Relaxed crystal structures

(NH4)2RuCl6 (I4/mmm), relaxed in r2SCAN+rVV10:
{"group": "I4/mmm", "cell": {"a": 7, "c": 9.349}, "sites": [["N", "4d", 0, 0.5, 0.25], ["H", "16n", 0, 0.3809, 0.3138], ["Ru", "2a", 0, 0, 0], ["Cl", "4e", 0, 0, 0.2463], ["Cl", "8h", 0.2377, 0.2377, 0]]}

NH4VCl3 (Cmcm), relaxed in r2SCAN+rVV10:
{"group": "Cmcm", "cell": {"a": 7.076, "b": 11.892, "c": 5.861}, "sites": [["N", "4c", 0, 0.3369, 0.25], ["H", "8f", 0, 0.2871, 0.1072], ["H", "8g", 0.1177, 0.3874, 0.25], ["V", "4a", 0, 0, 0], ["Cl", "4c", 0, 0.8326, 0.25], ["Cl", "8g", 0.2434, 0.0809, 0.25]]}

NH4MnCl3 (P-43m), relaxed in r2SCAN+rVV10:
{"group": "P-43m", "cell": {"a": 4.987}, "sites": [["Mn", "1b", 0.5, 0.5, 0.5], ["Cl", "3c", 0, 0.5, 0.5], ["N", "1a", 0, 0, 0], ["H", "4e", 0.1186, 0.1186, 0.1186]]}

Li2Mn(NH2)N (P-421m), relaxed in r2SCAN+rVV10:
{"group": "P-42_1m", "cell": {"a": 3.493, "c": 9.761}, "sites": [["Mn", "2a", 0, 0, 0], ["N", "2c", 0, 0.5, 0.1197], ["Li", "4d", 0, 0, 0.255], ["N", "2c", 0, 0.5, 0.6335], ["H", "4e", 0.1578, 0.6578, 0.5655]]}

CaMnNH (P4/nmm), relaxed in r2SCAN+rVV10:
{"group": "P4/nmm", "origin": 2, "cell": {"a": 3.487, "c": 7.888}, "sites": [["Ca", "2c", 0.25, 0.25, 0.1721], ["Mn", "2b", 0.75, 0.25, 0.5], ["N", "2c", 0.25, 0.25, 0.6432], ["H", "2a", 0.75, 0.25, 0]]}

Na3MnNH2 (P4/nmm), relaxed in r2SCAN+rVV10:
{"group": "P4/nmm", "origin": 2, "cell": {"a": 3.478, "c": 15.978}, "sites": [["Mn", "2a", 0.75, 0.25, 0], ["N", "2c", 0.25, 0.25, 0.0721], ["Na", "2c", 0.25, 0.25, 0.8593], ["Na", "2c", 0.25, 0.25, 0.2767], ["Na", "2c", 0.25, 0.25, 0.5734], ["H", "2c", 0.25, 0.25, 0.719], ["H", "2c", 0.25, 0.25, 0.4257]]}

BaMnNH (P4/nmm), relaxed in r2SCAN:
{"group": "P4/nmm", "origin": 2, "cell": {"a": 3.698, "c": 9.137}, "sites": [["Ba", "2c", 0.25, 0.25, 0.1908], ["Mn", "2b", 0.75, 0.25, 0.5], ["N", "2c", 0.25, 0.25, 0.614], ["H", "2a", 0.75, 0.25, 0]]}

MnNH (P4/nmm), relaxed in r2SCAN+rVV10:
{"group": "P4/nmm", "origin": 2, "cell": {"a": 3.724, "c": 4.294}, "sites": [["Mn", "2a", 0.75, 0.25, 0], ["N", "2c", 0.25, 0.25, 0.2104], ["H", "2c", 0.25, 0.25, 0.449]]}

Li4MnNH3 (Pmmn), relaxed in r2SCAN+rVV10:
{"group": "Pmmn", "origin": 2, "cell": {"a": 2.82, "b": 3.955, "c": 14.283}, "sites": [["Li", "2a", 0.25, 0.25, 0.0511], ["Li", "2a", 0.25, 0.25, 0.2547], ["Li", "2a", 0.25, 0.25, 0.6666], ["Li", "2a", 0.25, 0.25, 0.8542], ["Mn", "2a", 0.25, 0.25, 0.4514], ["N", "2b", 0.25, 0.75, 0.6307], ["H", "2b", 0.25, 0.75, 0.0491], ["H", "2b", 0.25, 0.75, 0.2451], ["H", "2b", 0.25, 0.75, 0.8505]]}

Li3MnNH2 (P4/nmm), relaxed in r2SCAN+rVV10:
{"group": "P4/nmm", "origin": 2, "cell": {"a": 3.583, "c": 10.129}, "sites": [["Mn", "2a", 0.75, 0.25, 0], ["N", "2c", 0.25, 0.25, 0.1126], ["Li", "4f", 0.75, 0.25, 0.2441], ["Li", "2c", 0.25, 0.25, 0.5336], ["H", "2c", 0.25, 0.25, 0.7087], ["H", "2b", 0.75, 0.25, 0.5]]}

Li2Mn(NH2)N (Ibam), relaxed in r2SCAN+rVV10:
{"group": "Ibam", "cell": {"a": 4.673, "b": 9.97, "c": 5.084}, "sites": [["Li", "8g", 0, 0.258, 0.25], ["Mn", "4a", 0, 0, 0.25], ["N", "8j", 0.226, 0.1307, 0], ["H", "8j", 0.0758, 0.5853, 0]]}

Mn(NH2)2 (Ibam), relaxed in r2SCAN:
{"group": "Ibam", "cell": {"a": 10.241, "b": 4.859, "c": 5.429}, "sites": [["Mn", "4a", 0, 0, 0.25], ["N", "8j", 0.11, 0.2245, 0], ["H", "8j", 0.2077, 0.1881, 0], ["H", "8j", 0.1004, 0.4325, 0]]}

Li2Mn(NH2)N (Ima2), relaxed in r2SCAN+rVV10:
{"group": "Ima2", "cell": {"a": 5.108, "b": 5.1, "c": 9.312}, "sites": [["Mn", "4a", 0, 0, 0.262], ["Li", "4a", 0, 0, -0.0117], ["Li", "4a", 0, 0, 0.7349], ["N", "4b", 0.25, 0.2218, 0.1383], ["N", "4b", 0.25, 0.7633, 0.8658], ["H", "4b", 0.25, 0.3174, 0.0412], ["H", "4b", 0.25, 0.6856, 0.9679]]}

K2MnN2H2 (Ibam), relaxed in r2SCAN:
{"group": "Ibam", "cell": {"a": 6.145, "b": 12.181, "c": 5.401}, "sites": [["Mn", "4a", 0, 0, 0.25], ["K", "8j", 0.1881, 0.3294, 0], ["N", "8j", 0.1871, 0.0964, 0], ["H", "8j", 0.3353, 0.0565, 0]]}

Li2Mn(NH2)N (Ibam), relaxed in r2SCAN:
{"group": "Ibam", "cell": {"a": 4.708, "b": 10, "c": 5.105}, "sites": [["Li", "8g", 0, 0.2579, 0.25], ["Mn", "4a", 0, 0, 0.25], ["N", "8j", 0.2243, 0.1308, 0], ["H", "8j", 0.0797, 0.5853, 0]]}

Mn(NH2)2 (C2/m), relaxed in r2SCAN:
{"group": "C2/m", "cell": {"a": 7.053, "b": 7.072, "c": 5.454, "beta": 97.71}, "sites": [["Mn", "4i", 0, 0, 0.2501], ["N", "4g", 0, 0.2216, 0], ["N", "4i", 0.2243, 0, 0.5385], ["H", "8j", 0.1149, 0.3094, 0.0247], ["H", "8j", 0.1867, 0.3864, 0.4445]]}

Mn(NH2)2 (C2/c), relaxed in r2SCAN+rVV10:
{"group": "C2/c", "cell": {"a": 10.813, "b": 4.693, "c": 5.404, "beta": 114.55}, "sites": [["Mn", "4e", 0, 0.0243, 0.25], ["N", "8f", 0.1142, 0.2312, 0.0813], ["H", "8f", 0.1037, 0.4434, 0.0386], ["H", "8f", 0.216, 0.1934, 0.1672]]}

NH4VCl3 (P-43m), relaxed in r2SCAN+rVV10:
{"group": "P-43m", "cell": {"a": 4.937}, "sites": [["V", "1b", 0.5, 0.5, 0.5], ["Cl", "3c", 0, 0.5, 0.5], ["N", "1a", 0, 0, 0], ["H", "4e", 0.1198, 0.1198, 0.1198]]}

NH4VCl3 (C2221), relaxed in r2SCAN+rVV10:
{"group": "C222_1", "cell": {"a": 3.691, "b": 13.386, "c": 9.589}, "sites": [["V", "4a", -0.0022, 0, 0], ["Cl", "4b", 0, 0.9511, 0.25], ["Cl", "8c", -0.0027, 0.6234, 0.0414], ["N", "4b", 0, 0.2517, 0.25], ["H", "8c", 0.1197, 0.2972, 0.3227], ["H", "8c", 0.1859, 0.2069, 0.2005]]}

NH4VCl3 (P-3), relaxed in r2SCAN+rVV10:
{"group": "P-3", "cell": {"a": 6.96, "c": 5.913}, "sites": [["N", "2d", "1/3", "2/3", 0.2167], ["H", "2d", "1/3", "2/3", 0.0435], ["H", "6g", 0.1895, 0.5298, 0.2713], ["V", "1a", 0, 0, 0], ["V", "1b", 0, 0, 0.5], ["Cl", "6g", 0.1368, 0.8106, 0.7488]]}
